Relaxed structures: Pnma Sb2Se3(100) on Pnma MoO3(100)

1 cell of Sb2Se3(100) on 3 of MoO3(100), with [010] along [001]; the film is strained by −2.3% and −4.9% in the plane and +4.5% along its normal. The learned potential PET-MAD placed the film on the substrate, for up to three pairs of terminations. DFT then relaxed up to 6 Å on each side of the interface, with the rest of the substrate held and the rest of the film rigid, and the same atoms of each slab alone.

The interface (18 Mo, 54 O, 16 Sb and 24 Se atoms), relaxed in r2SCAN+rVV10:
112
Lattice="0 3.9015 0 -11.0606 0 0 0 0 60.48" pbc="T T F"
O -10.141 0.112 7.124
O -6.455 0.112 7.124
O -2.768 0.112 7.124
Mo -10.141 0.282 8.78
Mo -6.454 0.282 8.78
Mo -2.768 0.282 8.78
O -10.143 2.015 8.997
O -6.456 2.015 8.997
O -2.769 2.015 8.997
O -8.299 3.886 9.321
O -4.612 3.886 9.321
O -0.925 3.886 9.321
O -10.143 0.001 11.158
O -6.456 0.001 11.158
O -2.77 0.001 11.158
O -8.3 1.88 11.458
O -4.614 1.88 11.458
O -0.927 1.88 11.458
Mo -8.297 3.609 11.686
Mo -4.61 3.609 11.686
Mo -0.923 3.609 11.686
O -8.296 3.767 13.351
O -4.609 3.767 13.351
O -0.922 3.767 13.351
O -10.139 1.817 13.946
O -6.452 1.817 13.946
O -2.765 1.817 13.946
Mo -10.139 1.651 15.612
Mo -6.452 1.651 15.612
Mo -2.765 1.651 15.612
O -10.139 3.819 15.834
O -6.452 3.819 15.834
O -2.765 3.819 15.834
O -8.296 1.95 16.142
O -4.609 1.95 16.142
O -0.922 1.95 16.142
O -10.139 1.951 17.962
O -6.452 1.951 17.962
O -2.765 1.951 17.962
O -8.296 0.082 18.271
O -4.609 0.082 18.271
O -0.922 0.082 18.271
Mo -8.296 2.25 18.493
Mo -4.609 2.25 18.493
Mo -0.922 2.25 18.493
O -8.296 2.085 20.159
O -4.609 2.085 20.159
O -0.922 2.085 20.159
O -10.139 0.134 20.754
O -6.452 0.134 20.754
O -2.765 0.134 20.754
Mo -10.144 0.302 22.415
Mo -6.452 0.301 22.416
Mo -2.765 0.301 22.415
O -10.14 2.033 22.634
O -6.456 2.032 22.634
O -2.766 2.032 22.636
O -4.61 0.009 22.948
O -0.922 0.01 22.949
O -8.298 0.009 22.959
O -10.138 3.886 24.764
O -6.459 3.886 24.761
O -2.762 3.885 24.772
O -8.294 1.873 25.1
O -4.614 1.87 25.088
O -0.92 1.876 25.11
Mo -8.298 3.615 25.289
Mo -4.608 3.615 25.294
Mo -0.921 3.624 25.32
O -8.313 3.789 26.964
O -4.613 3.777 26.96
O -0.903 3.78 26.987
Se -6.283 1.82 28.938
Sb -7.913 3.769 29.901
Se -3.177 3.765 29.896
Sb -4.523 1.815 31.115
Se -9.998 1.815 31.202
Sb -1 3.767 32.187
Se -6.884 3.768 32.283
Se -2.494 1.814 33.326
Sb -8.796 1.81 33.504
Se -10.6 3.766 34.411
Se -5.096 1.846 35.38
Sb -3.316 3.811 36.194
Se -7.938 3.804 36.391
Se -1.425 1.84 37.424
Sb -6.581 1.854 37.641
Sb -10.28 3.804 38.371
Se -4.389 3.814 38.587
Se -8.937 1.853 39.63
Sb -2.487 1.852 39.826
Se -0.709 3.814 40.632
Se -6.242 1.866 41.642
Sb -8.017 3.804 42.463
Se -3.399 3.803 42.663
Se -9.917 1.861 43.686
Sb -4.762 1.856 43.904
Sb -1.052 3.805 44.634
Se -6.946 3.792 44.858
Se -2.404 1.852 45.881
Sb -8.849 1.854 46.082
Se -10.624 3.797 46.895
Se -5.096 1.846 47.912
Sb -3.28 3.797 48.776
Se -8.04 3.793 49.015
Se -1.379 1.841 50.008
Sb -6.551 1.844 50.156
Se -4.443 3.791 51.098
Sb -10.094 3.798 51.214
Sb -2.439 1.847 52.376
Se -8.783 1.845 52.465
Se -0.8 3.796 53.363

The strained slab of Pnma Sb2Se3(100) alone (16 Sb and 24 Se atoms), relaxed in r2SCAN+rVV10:
40
Lattice="0 3.9015 0 -11.0606 0 0 0 0 38.4" pbc="T T F"
Se -6.3 1.831 6.986
Se -3.22 3.781 7.877
Sb -7.936 3.782 7.974
Sb -4.527 1.83 9.123
Se -9.929 1.829 9.257
Sb -0.993 3.781 10.21
Se -6.877 3.782 10.33
Se -2.488 1.829 11.336
Sb -8.777 1.827 11.579
Se -10.601 3.781 12.436
Se -5.096 1.853 13.438
Sb -3.315 3.818 14.252
Se -7.937 3.812 14.45
Se -1.424 1.847 15.482
Sb -6.581 1.862 15.699
Sb -10.279 3.812 16.429
Se -4.388 3.821 16.645
Se -8.936 1.861 17.688
Sb -2.486 1.859 17.884
Se -0.709 3.822 18.69
Se -6.242 1.873 19.701
Sb -8.016 3.811 20.522
Se -3.398 3.81 20.722
Se -9.916 1.869 21.745
Sb -4.761 1.864 21.962
Sb -1.051 3.813 22.692
Se -6.946 3.799 22.916
Se -2.404 1.86 23.94
Sb -8.848 1.862 24.14
Se -10.623 3.805 24.954
Se -5.096 1.853 25.971
Sb -3.279 3.804 26.835
Se -8.04 3.801 27.073
Se -1.378 1.848 28.067
Sb -6.55 1.851 28.215
Se -4.442 3.798 29.156
Sb -10.093 3.806 29.272
Sb -2.438 1.854 30.435
Se -8.783 1.853 30.524
Se -0.799 3.804 31.421
